Relaxed point defects in MgSnO3 (R-3)

Each is one defect in a periodic cell, named by the atoms that it adds and removes. Nearby atoms may have rearranged, and its site needn't be the most stable one. Unless it was free, the lattice is the bulk crystal's, which may come from another functional.

Sn in place of one O atom (Mg16O47Sn17, charge +5, atomic moments summing to 0.7 μB), loosely relaxed in r2SCAN:
80
Lattice="-5.2651 -9.1194 0 -10.5302 0 0 -5.2651 -3.0398 -9.4016" pbc="T T T"
Mg -15.733 -9.076 -9.115
Mg -10.585 -9.082 -9.118
Mg -13.15 -4.601 -9.115
Mg -7.961 -4.554 -8.775
O -17.67 -9.005 -8.46
O -9.602 -10.748 -8.383
O -12.276 -2.898 -8.368
O -12.388 -9.282 -8.189
O -14.995 -7.41 -8.187
O -12.113 -6.099 -8.197
O -7.189 -2.859 -8.174
O -14.795 -10.616 -8.134
O -9.737 -7.472 -8.138
O -6.786 -5.995 -8.129
O -9.801 -4.73 -8.144
O -14.908 -4.646 -8.071
Sn -18.409 -10.495 -7.438
Sn -5.386 -3.063 -7.402
Sn -13.161 -7.607 -7.343
Sn -7.89 -7.471 -7.328
Sn -10.519 -3.045 -7.31
Sn -13.174 -10.622 -6.739
Sn -15.759 -6.084 -6.716
Sn -10.569 -6.07 -6.74
O -16.761 -10.644 -6.016
O -8.688 -9.159 -5.97
O -11.239 -10.851 -5.891
O -13.888 -8.975 -5.863
O -16.898 -7.587 -5.87
O -11.619 -7.537 -5.86
O -8.731 -6.257 -5.856
O -11.353 -4.348 -5.851
O -8.983 -3.002 -5.859
O -13.971 -6.305 -5.842
O -5.931 -4.371 -5.841
Mg -10.632 -9.06 -5.09
Mg -15.703 -9.05 -5.085
Mg -7.901 -4.567 -5.007
Mg -13.062 -4.849 -4.919
Sn -13.18 -1.599 -4.796
Mg -13.166 -7.667 -4.384
Mg -7.9 -7.495 -4.323
Mg -10.398 -3.128 -4.295
Mg -5.426 -3.126 -4.241
O -7.059 -9.317 -3.536
O -12.084 -9.203 -3.534
O -15.064 -7.767 -3.533
O -9.744 -7.833 -3.527
O -7.071 -5.876 -3.538
O -9.45 -4.657 -3.525
O -4.137 -4.557 -3.529
O -7.22 -3.207 -3.529
O -12.385 -3.027 -3.509
O -4.273 -1.533 -3.501
O -9.786 -1.35 -3.54
O -12.361 -5.987 -3.443
Sn -5.284 -6.076 -2.658
Sn -10.492 -6.115 -2.639
Sn -7.929 -1.557 -2.646
Sn -15.781 -9.123 -2.098
Sn -10.554 -9.129 -2.082
Sn -2.625 -1.552 -2.11
Sn -13.167 -4.63 -2.014
Sn -7.905 -4.574 -2.045
O -6.116 -7.497 -1.283
O -11.304 -4.66 -1.275
O -6.282 -1.556 -1.267
O -13.964 -9.335 -1.247
O -11.269 -7.45 -1.223
O -14.28 -6.101 -1.225
O -8.951 -6.078 -1.186
O -6.061 -4.726 -1.209
O -8.677 -2.904 -1.185
O -8.818 -9.286 -1.02
O -3.369 -3.025 -0.988
O -11.494 -1.426 -1.016
Mg -13.156 -7.641 -0.827
Mg -7.918 -7.575 -0.288
Mg -10.494 -3.059 -0.279
Mg -5.312 -3.07 -0.274

Sn in place of one O atom (Mg16O47Sn17, charge -1, atomic moments summing to 0.7 μB), loosely relaxed in r2SCAN:
80
Lattice="-5.2651 -9.1194 0 -10.5302 0 0 -5.2651 -3.0398 -9.4016" pbc="T T T"
Mg -15.772 -9.128 -9.066
Mg -10.534 -9.082 -9.125
Mg -13.169 -4.552 -9.051
Mg -7.86 -4.512 -9.106
O -9.454 -10.523 -8.354
O -9.662 -7.414 -8.33
O -6.841 -6.057 -8.255
O -15.04 -4.788 -8.288
O -9.734 -4.661 -8.331
O -12.273 -2.875 -8.32
O -14.67 -10.646 -8.245
O -17.608 -9.204 -8.239
O -12.344 -9.243 -8.183
O -15.018 -7.464 -8.215
O -12.128 -6.091 -8.178
O -7.031 -2.843 -8.223
Sn -7.839 -7.544 -7.37
Sn -10.497 -3.006 -7.372
Sn -5.172 -2.952 -7.378
Sn -13.206 -7.634 -7.344
Sn -10.395 -6.087 -6.961
Sn -13.135 -10.661 -6.761
Sn -18.363 -10.448 -6.781
Sn -15.813 -6 -6.767
O -16.381 -10.723 -5.97
O -8.66 -6.2 -5.961
O -13.894 -9.015 -5.866
O -8.739 -8.775 -5.944
O -16.836 -7.565 -5.919
O -11.029 -4.467 -5.92
O -8.899 -3.044 -5.921
O -11.388 -10.696 -5.792
O -11.592 -7.379 -5.845
O -14.06 -6.469 -5.84
O -6.178 -4.494 -5.795
Sn -13.817 -3.452 -5.532
Mg -12.456 -5.546 -5.243
Mg -15.788 -9.083 -5.048
Mg -10.542 -9.04 -5.012
Mg -7.983 -4.591 -5.01
Mg -7.922 -7.578 -4.416
Mg -10.489 -2.988 -4.417
Mg -13.297 -7.802 -4.287
Mg -5.582 -2.979 -4.317
O -12.137 -9.156 -3.462
O -6.879 -9.131 -3.545
O -15.104 -7.736 -3.501
O -9.782 -7.731 -3.502
O -7.173 -5.93 -3.468
O -9.544 -4.602 -3.49
O -7.295 -3.18 -3.483
O -9.739 -1.315 -3.505
O -4.499 -1.343 -3.497
O -12.41 -6.072 -3.414
O -4.397 -4.451 -3.355
O -12.246 -3.138 -3.376
Sn -10.551 -6.101 -2.561
Sn -5.332 -6.06 -2.612
Sn -7.96 -1.508 -2.564
Sn -2.651 -1.502 -2.634
Sn -15.842 -9.099 -2.072
Sn -13.203 -4.535 -2.141
Sn -10.542 -9.127 -2.048
Sn -7.966 -4.561 -2.05
O -14.01 -9.257 -1.181
O -8.697 -9.25 -1.196
O -11.302 -7.476 -1.152
O -6.084 -7.435 -1.199
O -14.234 -6.04 -1.234
O -11.389 -4.745 -1.183
O -8.717 -2.898 -1.167
O -3.4 -2.866 -1.204
O -11.602 -1.454 -1.169
O -6.347 -1.533 -1.208
O -8.973 -6.064 -1.147
O -6.157 -4.713 -1.143
Mg -5.256 -3.032 -0.426
Mg -13.186 -7.575 -0.321
Mg -7.895 -7.589 -0.302
Mg -10.567 -3.047 -0.324

Sn in place of one Mg atom (Mg37O114Sn39, charge +2), relaxed in r2SCAN:
190
Lattice="7.8977 10.6394 4.7008 13.1628 -1.5199 -4.7008 -5.2651 12.1593 -4.7008" pbc="T T T"
O 8.684 8.963 -8.215
O 6.053 10.797 -8.215
O 8.957 12.159 -8.215
Sn 7.898 10.64 -7.469
Sn 7.91 7.572 -6.791
Sn 5.236 12.163 -6.79
Sn 10.549 12.184 -6.791
O 9.759 4.711 -5.892
O 6.843 6.112 -5.88
O 12.109 6.116 -5.886
O 4.442 7.421 -5.891
O 9.718 7.452 -5.887
O 1.874 9.254 -5.886
O 7.116 9.296 -5.891
O 12.413 9.257 -5.891
O 9.453 10.634 -5.891
O 4.227 10.657 -5.888
O 1.833 11.993 -5.892
O 7.125 11.99 -5.89
O 12.346 11.991 -5.88
O 4.504 13.817 -5.88
O 9.749 13.81 -5.888
O 6.838 15.241 -5.891
O 12.102 15.215 -5.892
O 9.71 16.549 -5.885
Mg 7.901 4.557 -5.021
Mg 13.162 4.565 -5.033
Mg 0.004 9.118 -5.033
Mg 5.184 9.074 -5.04
Mg 10.611 9.072 -5.04
Mg 2.628 13.679 -5.021
Mg 13.165 13.684 -5.022
Mg 7.899 13.773 -5.041
Mg 10.527 18.237 -5.033
Mg 13.163 1.545 -4.396
Mg 5.263 6.068 -4.378
Mg 10.53 6.069 -4.378
Mg -2.611 10.627 -4.396
Mg 2.623 10.646 -4.378
Sn 7.898 10.64 -4.433
Mg 13.175 10.644 -4.378
Mg 5.256 15.208 -4.378
Mg 10.54 15.204 -4.378
Mg 13.141 19.747 -4.396
O 8.947 -0.027 -3.514
O 11.319 1.364 -3.484
O 8.711 3.198 -3.511
O 13.969 3.205 -3.51
O 6.321 4.541 -3.506
O 11.582 4.537 -3.519
O 3.409 5.941 -3.517
O 8.669 5.942 -3.509
O 13.931 5.945 -3.523
O 0.815 7.762 -3.523
O 6.079 7.79 -3.525
O 11.318 7.775 -3.503
O -1.576 9.1 -3.51
O 3.707 9.111 -3.503
O 8.909 9.106 -3.549
O 14.211 9.101 -3.517
O 0.771 10.501 -3.519
O 6.063 10.532 -3.549
O 11.276 10.489 -3.524
O -1.846 12.314 -3.485
O 3.444 12.32 -3.509
O 8.722 12.282 -3.55
O 13.968 12.324 -3.507
O 6.34 13.64 -3.524
O 1.047 13.657 -3.511
O 11.581 13.657 -3.509
O 8.669 15.034 -3.503
O -1.865 15.065 -3.514
O 3.404 15.055 -3.507
O 13.936 15.065 -3.511
O 6.074 16.876 -3.517
O 11.341 16.881 -3.519
O 16.611 16.882 -3.514
O 8.947 18.213 -3.523
O 14.22 18.241 -3.484
O 11.301 19.615 -3.51
Sn 5.262 3.037 -2.623
Sn 10.532 3.044 -2.624
Sn 15.792 3.053 -2.627
Sn -2.62 7.597 -2.627
Sn 2.63 7.592 -2.628
Sn 7.877 7.56 -2.596
Sn 13.171 7.602 -2.628
Sn 0.002 12.156 -2.624
Sn 5.241 12.198 -2.596
Sn 10.576 12.162 -2.596
Sn 15.799 12.159 -2.623
Sn 2.632 16.723 -2.623
Sn 7.892 16.726 -2.628
Sn 13.159 16.719 -2.624
Sn 10.521 21.27 -2.627
Sn 5.268 0 -2.077
Sn 7.895 4.541 -2.074
Sn 2.632 4.56 -2.083
Sn 13.16 4.574 -2.091
Sn 0.014 9.116 -2.09
Sn 5.249 9.091 -2.051
Sn 10.564 9.121 -2.051
Sn 15.796 9.119 -2.083
Sn 2.618 13.692 -2.073
Sn 7.881 13.708 -2.051
Sn 13.182 13.686 -2.074
Sn 18.427 13.682 -2.077
Sn -0.002 18.237 -2.077
Sn 5.266 18.24 -2.083
Sn 10.52 18.23 -2.091
O 4.493 1.656 -1.187
O 1.579 3.061 -1.194
O 6.842 3.052 -1.186
O -0.81 4.399 -1.188
O 4.454 4.393 -1.191
O 9.719 4.398 -1.191
O 1.857 6.22 -1.197
O 7.122 6.212 -1.18
O 12.382 6.233 -1.203
O 17.657 6.219 -1.188
O 4.211 7.598 -1.188
O 9.469 7.637 -1.214
O 14.745 7.617 -1.197
O 1.839 8.96 -1.203
O 7.094 8.974 -1.22
O 12.375 8.968 -1.188
O 17.621 8.957 -1.194
O 4.512 10.78 -1.214
O 9.743 10.777 -1.22
O 15.03 10.781 -1.191
O 1.582 12.183 -1.191
O 6.857 12.168 -1.22
O 12.121 12.181 -1.18
O 17.38 12.183 -1.188
O 4.451 13.526 -1.18
O 9.712 13.502 -1.214
O 14.996 13.519 -1.186
O 1.855 15.348 -1.186
O 12.393 15.338 -1.191
O 7.108 15.353 -1.188
O 4.209 16.746 -1.192
O 9.472 16.726 -1.203
O 1.82 18.08 -1.187
O 7.091 18.081 -1.197
O 4.494 19.901 -1.194
O 6.847 21.301 -1.188
Mg 2.639 1.524 -0.342
Mg 5.259 6.062 -0.31
Mg 10.529 6.078 -0.325
Mg 2.632 10.642 -0.324
Mg 7.898 10.64 -0.306
Mg 13.182 10.643 -0.31
Mg 18.422 10.643 -0.342
Mg 5.253 15.214 -0.31
Mg 10.533 15.199 -0.325
Mg 2.633 19.752 -0.342
Mg 5.266 3.041 0.32
Mg 2.632 7.601 0.32
Mg 7.895 7.598 0.344
Mg 13.162 7.599 0.319
Mg 5.265 12.163 0.345
Mg 10.534 12.158 0.344
Mg 15.795 12.16 0.32
Mg 2.633 16.719 0.32
Mg 7.899 16.72 0.319
O 6.071 4.721 1.191
O 3.684 6.065 1.191
O 8.951 6.059 1.182
O 6.037 7.462 1.187
O 11.296 7.46 1.177
O 3.445 9.286 1.177
O 8.709 9.283 1.181
O 13.967 9.277 1.191
O 6.318 10.616 1.181
O 11.58 10.617 1.187
O 3.404 12.018 1.182
O 8.666 12.02 1.181
O 13.937 12.017 1.191
O 6.076 13.84 1.187
O 11.338 13.842 1.182
O 3.685 15.181 1.191
O 8.952 15.173 1.177
O 6.043 16.577 1.191
Sn 5.264 9.118 2.078
Sn 10.533 9.119 2.078
Sn 7.897 13.682 2.078
Sn 7.898 10.64 2.614
O 6.848 9.146 3.518
O 9.716 10.478 3.519
O 7.13 12.296 3.519

Mg in place of one Sn atom (Mg39O114Sn37, charge -2), relaxed in r2SCAN:
190
Lattice="7.8977 10.6394 4.7008 13.1628 -1.5199 -4.7008 -5.2651 12.1593 -4.7008" pbc="T T T"
O 8.652 8.949 -8.238
O 6.055 10.831 -8.238
O 8.984 12.141 -8.238
Mg 7.898 10.64 -7.364
Sn 7.896 7.713 -6.792
Sn 5.364 12.105 -6.792
Sn 10.433 12.102 -6.792
O 9.76 4.688 -5.88
O 6.855 6.131 -5.904
O 12.111 6.089 -5.894
O 4.445 7.437 -5.878
O 9.723 7.426 -5.876
O 1.85 9.266 -5.894
O 7.082 9.26 -5.852
O 12.398 9.252 -5.878
O 9.499 10.623 -5.854
O 4.2 10.666 -5.876
O 1.811 12.003 -5.879
O 7.11 12.036 -5.853
O 12.322 11.992 -5.904
O 4.514 13.796 -5.904
O 9.769 13.828 -5.876
O 6.849 15.231 -5.879
O 12.12 15.229 -5.88
O 9.731 16.565 -5.893
Mg 13.159 4.549 -5.018
Mg 7.894 4.586 -5.041
Mg -0.009 9.129 -5.018
Mg 5.283 9.125 -5.035
Mg 10.517 9.134 -5.035
Mg 2.657 13.67 -5.04
Mg 7.892 13.662 -5.035
Mg 13.142 13.664 -5.04
Mg 10.542 18.242 -5.018
Mg 7.897 10.64 -4.531
Mg 5.27 6.087 -4.389
Mg 10.529 6.081 -4.383
Mg 2.633 10.64 -4.383
Mg 13.154 10.641 -4.389
Mg 5.268 15.192 -4.389
Mg 10.529 15.199 -4.383
Mg 13.186 1.462 -4.338
Mg -2.696 10.648 -4.337
Mg 13.2 19.809 -4.337
O 8.933 0.012 -3.501
O 11.31 1.403 -3.537
O 8.704 3.211 -3.515
O 13.978 3.203 -3.513
O 6.315 4.542 -3.516
O 11.579 4.54 -3.502
O 3.405 5.941 -3.51
O 8.669 5.944 -3.509
O 13.937 5.941 -3.512
O 6.055 7.744 -3.483
O 0.808 7.759 -3.512
O 11.341 7.754 -3.505
O -1.583 9.093 -3.512
O 3.676 9.1 -3.505
O 8.952 9.105 -3.498
O 14.213 9.099 -3.51
O 0.773 10.502 -3.502
O 6.04 10.495 -3.498
O 11.326 10.493 -3.483
O -1.809 12.303 -3.537
O 3.444 12.319 -3.509
O 8.7 12.321 -3.498
O 13.969 12.318 -3.516
O 1.06 13.656 -3.514
O 6.311 13.683 -3.483
O 11.578 13.657 -3.509
O -1.825 15.058 -3.502
O 3.407 15.059 -3.516
O 8.674 15.065 -3.505
O 13.928 15.053 -3.515
O 6.074 16.88 -3.51
O 11.339 16.878 -3.502
O 16.584 16.851 -3.502
O 8.947 18.221 -3.512
O 14.191 18.214 -3.537
O 11.297 19.624 -3.513
Sn 5.266 3.041 -2.622
Sn 10.531 3.018 -2.62
Sn 15.804 3.008 -2.617
Sn -2.666 7.608 -2.617
Sn 2.629 7.603 -2.619
Sn 7.894 7.61 -2.63
Sn 13.161 7.597 -2.618
Sn -0.021 12.171 -2.62
Sn 5.275 12.158 -2.63
Sn 10.523 12.152 -2.63
Sn 15.793 12.16 -2.622
Sn 2.632 16.718 -2.622
Sn 7.9 16.721 -2.618
Sn 13.182 16.732 -2.62
Sn 10.553 21.304 -2.617
Sn 5.26 -0.001 -2.074
Sn 2.634 4.56 -2.081
Sn 7.902 4.563 -2.086
Sn 13.17 4.553 -2.079
Sn -0.01 9.117 -2.079
Sn 5.265 9.124 -2.08
Sn 10.526 9.118 -2.079
Sn 15.794 9.122 -2.081
Sn 2.632 13.674 -2.086
Sn 7.901 13.677 -2.08
Sn 13.158 13.683 -2.086
Sn 18.431 13.677 -2.074
Sn 0 18.244 -2.074
Sn 5.264 18.238 -2.081
Sn 10.532 18.25 -2.079
O 4.486 1.667 -1.195
O 1.588 3.066 -1.203
O 6.851 3.06 -1.193
O -0.803 4.403 -1.197
O 4.463 4.407 -1.196
O 9.722 4.396 -1.189
O 1.86 6.22 -1.189
O 7.129 6.22 -1.189
O 12.396 6.217 -1.186
O 17.649 6.224 -1.197
O 4.209 7.624 -1.183
O 9.478 7.615 -1.186
O 14.743 7.621 -1.19
O 1.817 8.956 -1.186
O 7.087 8.955 -1.178
O 12.353 8.954 -1.182
O 17.611 8.963 -1.202
O 4.488 10.783 -1.186
O 9.762 10.781 -1.179
O 15.013 10.783 -1.196
O 1.577 12.182 -1.189
O 6.843 12.184 -1.179
O 12.11 12.184 -1.189
O 17.374 12.172 -1.196
O 4.454 13.516 -1.189
O 9.726 13.522 -1.186
O 14.984 13.524 -1.193
O 1.856 15.336 -1.193
O 7.13 15.342 -1.183
O 12.393 15.343 -1.189
O 4.216 16.73 -1.197
O 9.478 16.747 -1.186
O 1.832 18.081 -1.195
O 7.088 18.078 -1.189
O 4.493 19.891 -1.203
O 6.846 21.293 -1.197
Mg 2.607 1.521 -0.278
Mg 5.267 6.083 -0.319
Mg 10.534 6.076 -0.325
Mg 2.627 10.639 -0.325
Mg 7.897 10.64 -0.318
Mg 13.16 10.64 -0.319
Mg 18.44 10.618 -0.278
Mg 5.266 15.197 -0.319
Mg 10.531 15.205 -0.325
Mg 2.645 19.781 -0.278
Mg 5.265 3.033 0.325
Mg 2.633 7.593 0.327
Mg 7.898 7.601 0.322
Mg 13.168 7.605 0.327
Mg 5.265 12.159 0.322
Mg 10.529 12.16 0.322
Mg 15.801 12.164 0.325
Mg 2.626 16.723 0.325
Mg 7.89 16.722 0.327
O 6.076 4.722 1.186
O 3.684 6.05 1.192
O 8.951 6.054 1.182
O 6.033 7.458 1.182
O 11.304 7.458 1.184
O 3.438 9.28 1.184
O 8.707 9.282 1.185
O 13.979 9.286 1.192
O 6.316 10.619 1.185
O 11.585 10.617 1.183
O 3.399 12.02 1.182
O 8.669 12.02 1.185
O 13.933 12.022 1.186
O 6.074 13.845 1.182
O 11.342 13.845 1.182
O 3.683 15.176 1.186
O 8.949 15.182 1.184
O 6.029 16.584 1.192
Sn 5.263 9.121 2.085
Sn 10.53 9.119 2.085
Sn 7.899 13.681 2.085
Sn 7.897 10.64 2.637
O 6.842 9.132 3.49
O 9.731 10.48 3.491
O 7.119 12.308 3.49
